Relaxed structures: Pm-3m SrTiO3(100) on P63/mmc CuScO2(11-20)

4 cells of SrTiO3(100) on 1 of CuScO2(11-20), with [011] along [1-100]; the film is strained by +3.1% and +0.8% in the plane and −0.9% along its normal. The learned potential PET-MAD placed the film on the substrate, for up to three pairs of terminations. DFT then relaxed up to 6 Å on each side of the interface, with the rest of the substrate held and the rest of the film rigid, and the same atoms of each slab alone.

The strained slab of Pm-3m SrTiO3(100) alone (60 O, 20 Sr and 20 Ti atoms), relaxed in r2SCAN+rVV10:
100
Lattice="5.5636 0 0 0 11.3781 0 0 0 30.72" pbc="T T F"
O 2.717 2.32 6.692
O 5.461 2.32 6.692
O 2.679 5.165 6.692
O 5.5 5.165 6.692
O 2.717 8.009 6.692
O 5.462 8.009 6.692
O 2.679 10.854 6.692
O 5.5 10.855 6.692
Ti 4.089 1.116 6.766
Ti 1.307 3.961 6.766
Ti 4.089 6.805 6.766
Ti 1.307 9.649 6.766
Sr 1.307 1.066 8.474
Sr 4.088 3.91 8.474
Sr 1.307 6.755 8.474
Sr 4.088 9.599 8.474
O 4.089 0.921 8.589
O 1.307 3.766 8.589
O 4.089 6.61 8.589
O 1.308 9.455 8.589
Ti 4.089 1.103 10.537
O 2.704 2.354 10.526
O 5.474 2.354 10.526
Ti 1.307 3.947 10.537
O 2.692 5.199 10.526
O 5.486 5.199 10.526
Ti 4.089 6.792 10.537
O 2.704 8.043 10.526
O 5.474 8.043 10.526
Ti 1.307 9.636 10.537
O 2.692 10.888 10.526
O 5.486 10.888 10.526
Sr 1.307 0.978 12.448
O 4.089 0.978 12.448
O 1.307 3.822 12.448
Sr 4.089 3.822 12.448
Sr 1.307 6.667 12.448
O 4.089 6.667 12.448
O 1.307 9.511 12.448
Sr 4.089 9.511 12.448
Ti 4.089 0.978 14.382
O 2.698 2.4 14.382
O 5.48 2.4 14.382
Ti 1.307 3.822 14.382
O 2.698 5.245 14.382
O 5.48 5.245 14.382
Ti 4.089 6.667 14.382
O 2.698 8.089 14.382
O 5.48 8.089 14.382
Ti 1.307 9.511 14.382
O 2.698 10.934 14.382
O 5.48 10.934 14.382
Sr 1.307 0.978 16.316
O 4.089 0.978 16.316
O 1.307 3.822 16.316
Sr 4.089 3.822 16.316
Sr 1.307 6.667 16.316
O 4.089 6.667 16.316
O 1.307 9.511 16.316
Sr 4.089 9.511 16.316
Ti 4.089 0.978 18.249
O 2.698 2.4 18.249
O 5.48 2.4 18.249
Ti 1.307 3.822 18.249
O 2.698 5.245 18.249
O 5.48 5.245 18.249
Ti 4.089 6.667 18.249
O 2.698 8.089 18.249
O 5.48 8.089 18.249
Ti 1.307 9.511 18.249
O 2.698 10.934 18.249
O 5.48 10.934 18.249
Sr 1.317 0.983 20.111
Sr 4.098 3.827 20.111
Sr 1.317 6.672 20.111
Sr 4.098 9.516 20.111
O 4.084 0.974 20.162
O 1.302 3.818 20.162
O 4.084 6.663 20.162
O 1.302 9.508 20.162
O 2.701 2.404 22.11
O 5.479 2.395 22.111
O 2.697 5.24 22.111
O 5.483 5.248 22.11
O 2.701 8.093 22.11
O 5.479 8.085 22.111
O 2.697 10.929 22.111
O 5.483 10.937 22.11
Ti 4.113 0.989 22.16
Ti 1.331 3.834 22.16
Ti 4.113 6.678 22.16
Ti 1.331 9.523 22.16
Sr 1.329 0.99 23.791
Sr 4.111 3.834 23.791
Sr 1.329 6.679 23.791
Sr 4.111 9.523 23.791
O 4.077 0.971 24.033
O 1.296 3.815 24.033
O 4.077 6.66 24.033
O 1.296 9.504 24.033

The interface (24 Cu, 108 O, 24 Sc, 20 Sr and 20 Ti atoms), relaxed in r2SCAN+rVV10:
196
Lattice="5.5636 0 0 0 11.3781 0 0 0 50.4" pbc="T T F"
O 1.075 1.029 6.746
O 4.488 6.72 6.749
O 1.072 4.646 6.755
O 4.487 10.335 6.755
Cu 1.067 2.837 6.885
Sc 2.779 5.684 6.865
Cu 4.499 8.527 6.888
Sc 2.78 11.372 6.865
Sc 5.561 5.685 8.179
Sc 5.562 11.375 8.177
O 3.709 1.027 8.294
Cu 3.661 2.841 8.348
O 3.707 4.657 8.299
O 1.852 6.717 8.296
Cu 1.897 8.531 8.348
O 1.853 10.347 8.299
Sc 2.781 0.001 9.935
O 0.929 1.013 9.883
Cu 0.94 2.843 9.865
O 0.928 4.675 9.886
Sc 2.781 5.688 9.935
O 4.634 6.702 9.884
Cu 4.628 8.533 9.864
O 4.635 10.365 9.885
Sc 0 0 11.479
O 3.709 1.02 11.479
Cu 3.709 2.845 11.479
O 3.709 4.669 11.479
Sc 0 5.689 11.479
O 1.855 6.709 11.479
Cu 1.855 8.534 11.479
O 1.855 10.358 11.479
Sc 2.782 0 13.085
O 0.927 1.02 13.085
Cu 0.927 2.845 13.085
O 0.927 4.669 13.085
Sc 2.782 5.689 13.085
O 4.636 6.709 13.085
Cu 4.636 8.534 13.085
O 4.636 10.358 13.085
Sc 0 0 14.691
O 3.709 1.02 14.691
Cu 3.709 2.845 14.691
O 3.709 4.669 14.691
Sc 0 5.689 14.691
O 1.855 6.709 14.691
Cu 1.855 8.534 14.691
O 1.855 10.358 14.691
Sc 2.782 0 16.297
O 0.927 1.02 16.297
Cu 0.927 2.845 16.297
O 0.927 4.669 16.297
Sc 2.782 5.689 16.297
O 4.636 6.709 16.297
Cu 4.636 8.534 16.297
O 4.636 10.358 16.297
Sc 0 0 17.903
O 3.709 1.02 17.903
Cu 3.709 2.845 17.903
O 3.709 4.669 17.903
Sc 0 5.689 17.903
O 1.855 6.709 17.903
Cu 1.855 8.534 17.903
O 1.855 10.358 17.903
O 0.933 1.02 19.503
Cu 0.921 2.84 19.494
O 0.921 4.661 19.499
Sc 2.776 5.683 19.512
O 4.632 6.709 19.503
Cu 4.644 8.529 19.494
O 4.644 10.35 19.499
Sc 2.788 11.372 19.512
O 3.732 1.012 21.095
Cu 3.723 2.838 21.137
O 3.708 4.665 21.095
Sc 5.553 5.681 21.076
O 1.834 6.701 21.095
Cu 1.844 8.527 21.138
O 1.858 10.354 21.095
Sc 0.013 11.37 21.076
Sc 2.804 -0.001 22.75
O 0.936 1.009 22.721
Cu 0.914 2.814 22.67
O 0.919 4.618 22.687
O 4.631 6.698 22.722
Cu 4.652 8.503 22.67
O 4.648 10.307 22.687
Sc 2.764 5.689 22.75
Cu 3.673 2.82 24.098
Cu 1.897 8.509 24.095
O 3.828 1.002 24.222
O 3.729 4.641 24.224
Sc 5.551 5.611 24.204
O 1.74 6.692 24.223
O 1.839 10.329 24.223
Sc 0.017 11.301 24.204
O 0.031 5.529 26.241
O 5.543 11.223 26.24
O 2.602 2.696 26.378
Sr 2.774 5.663 26.396
O 2.977 8.384 26.377
Sr 2.798 11.352 26.396
Sr 0.011 2.793 26.567
Sr 0.002 8.483 26.566
O 4.199 1.304 28.223
Ti 2.775 2.829 28.192
O 4.175 4.138 28.223
O 1.376 6.995 28.22
Ti 2.8 8.518 28.19
O 1.404 9.83 28.22
O 1.366 1.269 28.272
O 1.378 4.16 28.298
Ti 0.01 5.658 28.262
O 4.208 6.955 28.272
O 4.202 9.847 28.298
Ti 0 11.348 28.262
O 2.783 2.699 30.198
Sr 0.007 2.767 30.239
O 0.006 5.565 30.178
Sr 2.79 5.622 30.21
O 2.793 8.388 30.197
Sr 0.006 8.457 30.238
O 0.009 11.254 30.178
Sr 2.786 11.31 30.21
O 1.398 1.311 32.108
O 4.179 1.311 32.108
Ti 2.789 2.733 32.108
O 1.398 4.155 32.108
O 4.179 4.155 32.108
Ti 0.007 5.578 32.108
O 1.398 7 32.108
O 4.179 7 32.108
Ti 2.789 8.422 32.108
O 1.398 9.844 32.108
O 4.179 9.844 32.108
Ti 0.007 11.267 32.108
Sr 0.007 2.733 34.042
O 2.789 2.733 34.042
O 0.007 5.578 34.042
Sr 2.789 5.578 34.042
Sr 0.007 8.422 34.042
O 2.789 8.422 34.042
O 0.007 11.267 34.042
Sr 2.789 11.267 34.042
O 1.398 1.311 35.976
O 4.179 1.311 35.976
Ti 2.789 2.733 35.976
O 1.398 4.155 35.976
O 4.179 4.155 35.976
Ti 0.007 5.578 35.976
O 1.398 7 35.976
O 4.179 7 35.976
Ti 2.789 8.422 35.976
O 1.398 9.844 35.976
O 4.179 9.844 35.976
Ti 0.007 11.267 35.976
Sr 0.007 2.733 37.909
O 2.789 2.733 37.909
O 0.007 5.578 37.909
Sr 2.789 5.578 37.909
Sr 0.007 8.422 37.909
O 2.789 8.422 37.909
O 0.007 11.267 37.909
Sr 2.789 11.267 37.909
O 1.438 1.312 39.828
O 4.218 1.286 39.83
Ti 2.685 2.753 39.814
O 1.436 4.13 39.83
O 4.22 4.157 39.828
Ti 5.467 5.598 39.814
O 1.438 7.001 39.828
O 4.218 6.974 39.83
Ti 2.685 8.442 39.814
O 1.436 9.819 39.83
O 4.22 9.846 39.828
Ti 5.467 11.287 39.814
O 2.818 2.701 41.763
O 0.036 5.545 41.763
O 2.818 8.39 41.763
O 0.036 11.234 41.763
Sr 5.542 2.808 41.875
Sr 2.76 5.653 41.875
Sr 5.542 8.497 41.875
Sr 2.76 11.342 41.875
Ti 0.005 0.03 43.586
Ti 2.787 2.874 43.586
Ti 0.005 5.719 43.586
Ti 2.787 8.563 43.586
O 1.386 1.242 43.674
O 4.202 1.238 43.66
O 1.42 4.083 43.66
O 4.168 4.087 43.674
O 1.386 6.931 43.674
O 4.202 6.928 43.66
O 1.42 9.772 43.66
O 4.168 9.776 43.674

The strained slab of Pm-3m SrTiO3(100) alone (60 O, 20 Sr and 20 Ti atoms), relaxed in r2SCAN+rVV10:
100
Lattice="5.5636 0 0 0 11.3781 0 0 0 30.72" pbc="T T F"
O 2.794 2.663 6.683
O 0.011 5.513 6.683
O 2.792 8.353 6.683
O 0.012 11.202 6.683
Sr 0.012 2.81 6.918
Sr 2.794 5.657 6.919
Sr 0.013 8.498 6.919
Sr 2.794 11.345 6.919
O 1.392 1.292 8.612
O 4.195 1.291 8.612
Ti 2.794 2.804 8.562
O 1.414 4.137 8.609
O 4.174 4.136 8.61
Ti 0.012 5.648 8.562
O 1.391 6.981 8.612
O 4.195 6.981 8.612
Ti 2.794 8.493 8.562
O 1.414 9.826 8.61
O 4.175 9.825 8.609
Ti 0.012 11.337 8.561
O 2.793 2.697 10.547
O 0.011 5.54 10.547
O 2.793 8.386 10.547
O 0.012 11.229 10.547
Sr 0.011 2.753 10.606
Sr 2.792 5.597 10.606
Sr 0.011 8.442 10.605
Sr 2.792 11.286 10.606
O 1.402 1.296 12.466
O 4.184 1.296 12.466
Ti 2.793 2.718 12.466
O 1.402 4.14 12.466
O 4.184 4.14 12.466
Ti 0.011 5.562 12.466
O 1.402 6.984 12.466
O 4.184 6.984 12.466
Ti 2.793 8.407 12.466
O 1.402 9.829 12.466
O 4.184 9.829 12.466
Ti 0.011 11.251 12.466
Sr 0.011 2.718 14.4
O 2.793 2.718 14.4
O 0.011 5.562 14.4
Sr 2.793 5.562 14.4
Sr 0.011 8.407 14.4
O 2.793 8.407 14.4
O 0.011 11.251 14.4
Sr 2.793 11.251 14.4
O 1.402 1.296 16.334
O 4.184 1.296 16.334
Ti 2.793 2.718 16.334
O 1.402 4.14 16.334
O 4.184 4.14 16.334
Ti 0.011 5.562 16.334
O 1.402 6.984 16.334
O 4.184 6.984 16.334
Ti 2.793 8.407 16.334
O 1.402 9.829 16.334
O 4.184 9.829 16.334
Ti 0.011 11.251 16.334
Sr 0.011 2.718 18.268
O 2.793 2.718 18.268
O 0.011 5.562 18.268
Sr 2.793 5.562 18.268
Sr 0.011 8.407 18.268
O 2.793 8.407 18.268
O 0.011 11.251 18.268
Sr 2.793 11.251 18.268
O 1.442 1.297 20.186
O 4.222 1.27 20.189
Ti 2.689 2.738 20.172
O 1.44 4.115 20.189
O 4.224 4.141 20.186
Ti 5.471 5.582 20.172
O 1.442 6.986 20.186
O 4.222 6.959 20.189
Ti 2.689 8.427 20.172
O 1.44 9.804 20.189
O 4.224 9.83 20.186
Ti 5.471 11.271 20.172
O 2.822 2.685 22.121
O 0.04 5.53 22.121
O 2.822 8.374 22.121
O 0.04 11.219 22.121
Sr 5.546 2.793 22.233
Sr 2.764 5.637 22.233
Sr 5.546 8.482 22.233
Sr 2.764 11.326 22.233
Ti 0.009 0.015 23.944
Ti 2.791 2.859 23.944
Ti 0.009 5.704 23.944
Ti 2.791 8.548 23.944
O 1.39 1.227 24.032
O 4.206 1.223 24.019
O 1.424 4.067 24.019
O 4.172 4.071 24.032
O 1.39 6.916 24.032
O 4.206 6.912 24.019
O 1.424 9.757 24.019
O 4.172 9.76 24.032
